Relaxed structures from a DFT study of Al(dmap) adsorbed on Cu(111)

They can include metastable forms and reference structures, such as a clean host or a free molecule. Learned potentials proposed many of the starting structures, and made any amorphous part.

A slab (AlC5Cu64H12NO), relaxed in rev-vdW-DF2 with the first 32 atoms held:
84
Lattice="10.2041 0 0 -5.102 8.837 0 0 0 25" pbc="T T F"
Cu 1.276 0.736 6
Cu 3.826 0.736 6
Cu 6.378 0.736 6
Cu 8.929 0.736 6
Cu 0 2.946 6
Cu 2.551 2.946 6
Cu 5.102 2.946 6
Cu 7.653 2.946 6
Cu -1.276 5.155 6
Cu 1.275 5.155 6
Cu 3.826 5.155 6
Cu 6.378 5.155 6
Cu -2.551 7.364 6
Cu 0 7.364 6
Cu 2.551 7.364 6
Cu 5.102 7.364 6
Cu 0 0 8.083
Cu 2.551 0 8.083
Cu 5.102 0 8.083
Cu 7.653 0 8.083
Cu -1.276 2.209 8.083
Cu 1.275 2.209 8.083
Cu 3.826 2.209 8.083
Cu 6.378 2.209 8.083
Cu -2.551 4.418 8.083
Cu 0 4.418 8.083
Cu 2.551 4.418 8.083
Cu 5.102 4.418 8.083
Cu -3.827 6.628 8.083
Cu -1.276 6.628 8.083
Cu 1.276 6.628 8.083
Cu 3.826 6.628 8.083
Cu -0.035 5.906 10.13
Cu 2.514 5.914 10.133
Cu 1.248 8.118 10.14
Cu -0.036 1.492 10.152
Cu 2.514 1.489 10.152
Cu 5.071 1.487 10.159
Cu 7.62 1.491 10.162
Cu -1.31 3.701 10.161
Cu 1.238 3.707 10.152
Cu 3.792 3.702 10.153
Cu 6.345 3.7 10.158
Cu -2.58 5.91 10.161
Cu 5.068 5.914 10.156
Cu -3.863 8.121 10.157
Cu -1.307 8.117 10.152
Cu 3.785 8.119 10.16
Cu 1.233 0.761 12.227
Cu 3.783 0.759 12.218
Cu 6.34 0.752 12.235
Cu 8.892 0.762 12.234
Cu -0.041 2.964 12.225
Cu 2.507 2.967 12.208
Cu 5.062 2.966 12.216
Cu 7.612 2.967 12.232
Cu -1.312 5.176 12.243
Cu 1.222 5.172 12.218
Cu 3.783 5.18 12.209
Cu 6.339 5.175 12.221
Cu -2.596 7.388 12.221
Cu -0.05 7.381 12.196
Cu 2.525 7.393 12.247
Cu 5.062 7.388 12.229
Al 1.284 6.633 14.207
H 3.505 4.237 14.708
H 1.233 3.594 14.999
H 4.13 5.75 15.415
O 0.492 7.519 15.489
C 3.451 4.904 15.582
N 2.064 5.395 15.739
C 1.148 4.235 15.888
H 0.108 4.579 15.97
H 3.762 4.346 16.482
H 1.417 3.657 16.79
H 2.818 7.007 16.845
C 0.667 7.116 16.828
C 1.967 6.309 16.911
H -0.186 6.472 17.133
H 6.633 0.156 17.461
H 4.868 0.048 17.666
C 0.706 8.325 17.752
H 2.055 5.733 17.851
H 0.842 8.023 18.802

A slab (AlC5Cu64H12NO), relaxed in rev-vdW-DF2 with the first 32 atoms held:
84
Lattice="10.2041 0 0 -5.102 8.837 0 0 0 25" pbc="T T F"
Cu 1.276 0.736 6
Cu 3.826 0.736 6
Cu 6.378 0.736 6
Cu 8.929 0.736 6
Cu 0 2.946 6
Cu 2.551 2.946 6
Cu 5.102 2.946 6
Cu 7.653 2.946 6
Cu -1.276 5.155 6
Cu 1.275 5.155 6
Cu 3.826 5.155 6
Cu 6.378 5.155 6
Cu -2.551 7.364 6
Cu 0 7.364 6
Cu 2.551 7.364 6
Cu 5.102 7.364 6
Cu 0 0 8.083
Cu 2.551 0 8.083
Cu 5.102 0 8.083
Cu 7.653 0 8.083
Cu -1.276 2.209 8.083
Cu 1.275 2.209 8.083
Cu 3.826 2.209 8.083
Cu 6.378 2.209 8.083
Cu -2.551 4.418 8.083
Cu 0 4.418 8.083
Cu 2.551 4.418 8.083
Cu 5.102 4.418 8.083
Cu -3.827 6.628 8.083
Cu -1.276 6.628 8.083
Cu 1.276 6.628 8.083
Cu 3.826 6.628 8.083
Cu -0.032 1.493 10.148
Cu -0.034 5.911 10.137
Cu 2.521 5.911 10.134
Cu 1.246 8.114 10.137
Cu 2.517 1.491 10.155
Cu 5.067 1.491 10.152
Cu 7.62 1.492 10.151
Cu -1.308 3.704 10.161
Cu 1.241 3.704 10.154
Cu 3.792 3.706 10.165
Cu 6.344 3.703 10.157
Cu -2.582 5.912 10.162
Cu 5.067 5.912 10.164
Cu -3.861 8.12 10.159
Cu -1.302 8.116 10.155
Cu 3.785 8.116 10.158
Cu 1.236 0.76 12.226
Cu 3.786 0.761 12.22
Cu 6.337 0.758 12.204
Cu 8.894 0.762 12.206
Cu -0.04 2.965 12.224
Cu 2.512 2.966 12.223
Cu 5.065 2.968 12.225
Cu 7.614 2.97 12.222
Cu -1.31 5.182 12.239
Cu 1.24 5.173 12.195
Cu 3.785 5.181 12.249
Cu 6.34 5.177 12.227
Cu -2.592 7.39 12.229
Cu -0.052 7.392 12.234
Cu 2.524 7.383 12.242
Cu 5.063 7.389 12.231
Al 1.212 6.707 14.211
H 7.159 1.043 14.708
H 4.873 0.511 15.087
H 8.46 0.002 15.337
O 0.938 5.557 15.499
C 7.467 0.417 15.559
N 1.391 8.156 15.743
C 0.039 8.734 15.958
H -0.705 7.933 16.063
H 7.516 1.04 16.469
C 1.014 5.976 16.843
H 2.869 7.072 16.755
H 5.139 0.524 16.867
C 1.796 7.293 16.887
H -0.013 6.146 17.231
H 2.694 4.705 17.324
H 1.101 3.977 17.646
C 1.68 4.909 17.7
H 1.663 7.837 17.841
H 1.744 5.223 18.754

A slab (AlC5Cu64H12NO), relaxed in rev-vdW-DF2 with the first 32 atoms held:
84
Lattice="10.2041 0 0 -5.102 8.837 0 0 0 25" pbc="T T F"
Cu 1.276 0.736 6
Cu 3.826 0.736 6
Cu 6.378 0.736 6
Cu 8.929 0.736 6
Cu 0 2.946 6
Cu 2.551 2.946 6
Cu 5.102 2.946 6
Cu 7.653 2.946 6
Cu -1.276 5.155 6
Cu 1.275 5.155 6
Cu 3.826 5.155 6
Cu 6.378 5.155 6
Cu -2.551 7.364 6
Cu 0 7.364 6
Cu 2.551 7.364 6
Cu 5.102 7.364 6
Cu 0 0 8.083
Cu 2.551 0 8.083
Cu 5.102 0 8.083
Cu 7.653 0 8.083
Cu -1.276 2.209 8.083
Cu 1.275 2.209 8.083
Cu 3.826 2.209 8.083
Cu 6.378 2.209 8.083
Cu -2.551 4.418 8.083
Cu 0 4.418 8.083
Cu 2.551 4.418 8.083
Cu 5.102 4.418 8.083
Cu -3.827 6.628 8.083
Cu -1.276 6.628 8.083
Cu 1.276 6.628 8.083
Cu 3.826 6.628 8.083
Cu 2.517 5.909 10.147
Cu 3.791 8.12 10.108
Cu -0.03 1.492 10.152
Cu 2.514 1.492 10.161
Cu 5.071 1.49 10.163
Cu 7.623 1.486 10.157
Cu -1.307 3.7 10.158
Cu 1.243 3.701 10.156
Cu 3.791 3.701 10.155
Cu 6.343 3.698 10.152
Cu -2.584 5.911 10.152
Cu -0.032 5.91 10.159
Cu 5.061 5.919 10.154
Cu -3.868 8.126 10.156
Cu -1.308 8.122 10.156
Cu 1.246 8.12 10.153
Cu 3.787 0.759 12.226
Cu 6.345 0.753 12.24
Cu 8.906 0.772 12.207
Cu -0.037 2.974 12.229
Cu 2.511 2.969 12.231
Cu 5.061 2.97 12.224
Cu 7.613 2.971 12.222
Cu -1.318 5.178 12.226
Cu 1.231 5.172 12.23
Cu 3.783 5.178 12.225
Cu 6.335 5.177 12.201
Cu -2.592 7.388 12.211
Cu -0.044 7.384 12.225
Cu 2.496 7.363 12.209
Cu 5.054 7.4 12.224
Cu 1.235 0.761 12.25
Al 3.677 8.133 14.194
H 6.082 5.897 14.72
H 3.859 5.12 15.032
H -3.593 7.464 15.381
O 7.927 0.127 15.476
C 5.989 6.58 15.577
N 4.574 6.986 15.732
C 3.736 5.772 15.91
H 2.677 6.048 15.992
H 6.339 6.07 16.491
H 4.048 5.229 16.819
C 3.07 8.617 16.82
H -4.98 8.673 16.789
C 4.43 7.914 16.888
H 2.277 7.92 17.168
H 8.906 1.737 17.371
H 7.161 1.501 17.631
C 8.144 1.018 17.706
H 4.581 7.367 17.836
H 8.33 0.761 18.761

A slab (AlC5Cu64H12NO), relaxed in rev-vdW-DF2 with the first 32 atoms held:
84
Lattice="10.2041 0 0 -5.102 8.837 0 0 0 25" pbc="T T F"
Cu 1.276 0.736 6
Cu 3.826 0.736 6
Cu 6.378 0.736 6
Cu 8.929 0.736 6
Cu 0 2.946 6
Cu 2.551 2.946 6
Cu 5.102 2.946 6
Cu 7.653 2.946 6
Cu -1.276 5.155 6
Cu 1.275 5.155 6
Cu 3.826 5.155 6
Cu 6.378 5.155 6
Cu -2.551 7.364 6
Cu 0 7.364 6
Cu 2.551 7.364 6
Cu 5.102 7.364 6
Cu 0 0 8.083
Cu 2.551 0 8.083
Cu 5.102 0 8.083
Cu 7.653 0 8.083
Cu -1.276 2.209 8.083
Cu 1.275 2.209 8.083
Cu 3.826 2.209 8.083
Cu 6.378 2.209 8.083
Cu -2.551 4.418 8.083
Cu 0 4.418 8.083
Cu 2.551 4.418 8.083
Cu 5.102 4.418 8.083
Cu -3.827 6.628 8.083
Cu -1.276 6.628 8.083
Cu 1.276 6.628 8.083
Cu 3.826 6.628 8.083
Cu -0.035 1.494 10.138
Cu 2.521 1.493 10.133
Cu 1.243 3.696 10.136
Cu 5.07 5.911 10.149
Cu 5.067 1.494 10.164
Cu 7.622 1.494 10.163
Cu -1.302 3.697 10.157
Cu 3.785 3.699 10.157
Cu 6.344 3.702 10.159
Cu -2.586 5.91 10.155
Cu -0.035 5.909 10.152
Cu 2.519 5.911 10.151
Cu -3.862 8.123 10.154
Cu -1.312 8.124 10.162
Cu 1.243 8.121 10.157
Cu 3.794 8.123 10.161
Cu 1.239 0.755 12.194
Cu 3.783 0.764 12.248
Cu 6.339 0.759 12.227
Cu 8.893 0.763 12.239
Cu -0.054 2.973 12.245
Cu 2.523 2.967 12.233
Cu 5.063 2.971 12.227
Cu 7.611 2.972 12.232
Cu -1.318 5.179 12.22
Cu 1.238 5.176 12.198
Cu 3.789 5.181 12.216
Cu 6.336 5.179 12.227
Cu -2.591 7.385 12.222
Cu -0.039 7.39 12.218
Cu 2.512 7.389 12.223
Cu 5.061 7.384 12.225
Al 1.224 2.28 14.21
H 1.634 5.535 14.69
H 3.552 4.184 15.087
H 0.033 5.064 15.319
O 1.024 1.119 15.502
C 1.108 5.077 15.542
N 1.599 3.696 15.739
C 3.067 3.727 15.962
H 3.455 2.706 16.08
H 1.296 5.682 16.448
H -0.182 3.258 16.749
C 1.116 1.539 16.844
C 0.893 3.055 16.884
H 3.3 4.316 16.866
H 2.131 1.306 17.232
H 9.283 1.005 17.329
C 0.094 0.808 17.705
H -4.827 8.564 17.653
H 1.221 3.51 17.836
H 0.157 1.126 18.757

A slab (AlC5Cu64H12NO), relaxed in rev-vdW-DF2 with the first 32 atoms held:
84
Lattice="10.2041 0 0 -5.102 8.837 0 0 0 25" pbc="T T F"
Cu 1.276 0.736 6
Cu 3.826 0.736 6
Cu 6.378 0.736 6
Cu 8.929 0.736 6
Cu 0 2.946 6
Cu 2.551 2.946 6
Cu 5.102 2.946 6
Cu 7.653 2.946 6
Cu -1.276 5.155 6
Cu 1.275 5.155 6
Cu 3.826 5.155 6
Cu 6.378 5.155 6
Cu -2.551 7.364 6
Cu 0 7.364 6
Cu 2.551 7.364 6
Cu 5.102 7.364 6
Cu 0 0 8.083
Cu 2.551 0 8.083
Cu 5.102 0 8.083
Cu 7.653 0 8.083
Cu -1.276 2.209 8.083
Cu 1.275 2.209 8.083
Cu 3.826 2.209 8.083
Cu 6.378 2.209 8.083
Cu -2.551 4.418 8.083
Cu 0 4.418 8.083
Cu 2.551 4.418 8.083
Cu 5.102 4.418 8.083
Cu -3.827 6.628 8.083
Cu -1.276 6.628 8.083
Cu 1.276 6.628 8.083
Cu 3.826 6.628 8.083
Cu 2.519 1.491 10.136
Cu 5.072 1.49 10.128
Cu 3.793 3.699 10.143
Cu -2.584 5.909 10.146
Cu -0.032 1.494 10.159
Cu 7.618 1.493 10.164
Cu -1.307 3.702 10.158
Cu 1.249 3.697 10.159
Cu 6.342 3.702 10.152
Cu -0.033 5.91 10.154
Cu 2.519 5.907 10.162
Cu 5.068 5.909 10.161
Cu -3.862 8.122 10.155
Cu -1.309 8.129 10.153
Cu 1.243 8.122 10.161
Cu 3.793 8.119 10.159
Cu 1.237 0.761 12.229
Cu 3.792 0.764 12.217
Cu 6.335 0.761 12.246
Cu 8.89 0.756 12.228
Cu -0.042 2.969 12.23
Cu 2.495 2.963 12.24
Cu 5.085 2.964 12.202
Cu 7.62 2.97 12.226
Cu -1.315 5.181 12.226
Cu 1.233 5.178 12.226
Cu 3.788 5.168 12.234
Cu 6.344 5.181 12.224
Cu -2.589 7.384 12.2
Cu -0.04 7.388 12.217
Cu 2.513 7.386 12.227
Cu 5.062 7.386 12.227
Al 3.812 2.285 14.203
H -2.19 7.962 14.723
H 0.106 8.442 15.055
H 1.641 0.202 15.354
O 4.111 3.432 15.49
C -2.478 8.6 15.571
N 3.629 0.837 15.739
C 4.969 0.225 15.931
H 5.734 1.007 16.024
H -2.535 7.986 16.487
H 2.194 1.949 16.784
C 4.071 3.008 16.833
H -0.131 8.435 16.84
C 3.265 1.706 16.892
H 5.106 2.817 17.189
H 2.427 4.302 17.377
H 4.041 5.004 17.645
C 3.451 4.082 17.716
H 3.408 1.157 17.842
H 3.42 3.764 18.77
